Relaxed structures: Im-3m Li(100) on P4/nmm ZrS(001)

1 cell of Li(100) on 1 of ZrS(001), with [010] along [100]; the film is strained by +3.4% and +3.4% in the plane and −4.5% along its normal. The learned potential PET-MAD placed the film on the substrate, for up to three pairs of terminations. DFT then relaxed up to 6 Å on each side of the interface, with the rest of the substrate held and the rest of the film rigid, and the same atoms of each slab alone.

The interface (Li7S6Zr6), relaxed in r2SCAN+rVV10:
19
Lattice="3.592 0 0 0 3.592 0 0 0 40.32" pbc="T T F"
S 1.79 3.582 7.17
Zr 3.586 1.785 7.894
Zr 1.796 3.581 9.837
S 0.001 1.786 10.547
S 1.796 0 12.866
Zr 0 1.796 13.488
Zr 1.796 0 15.556
S 0 1.796 16.178
S 1.793 0.002 18.413
Zr 3.59 1.798 18.998
Zr 1.784 3.592 21.015
S 3.581 1.796 21.814
Li 1.783 1.795 23.498
Li 3.579 3.588 24.861
Li 1.784 1.787 26.567
Li 3.581 3.581 28.24
Li 1.785 1.788 29.855
Li 3.583 0 31.434
Li 1.787 1.798 33.191

The strained slab of Im-3m Li(100) alone (Li7), relaxed in r2SCAN+rVV10:
7
Lattice="3.592 0 0 0 3.592 0 0 0 23.04" pbc="T T F"
Li 1.794 1.792 6.578
Li 3.59 3.584 8.325
Li 1.792 1.78 9.899
Li 3.587 3.571 11.512
Li 1.791 1.779 13.127
Li 3.589 3.583 14.706
Li 1.793 1.789 16.462
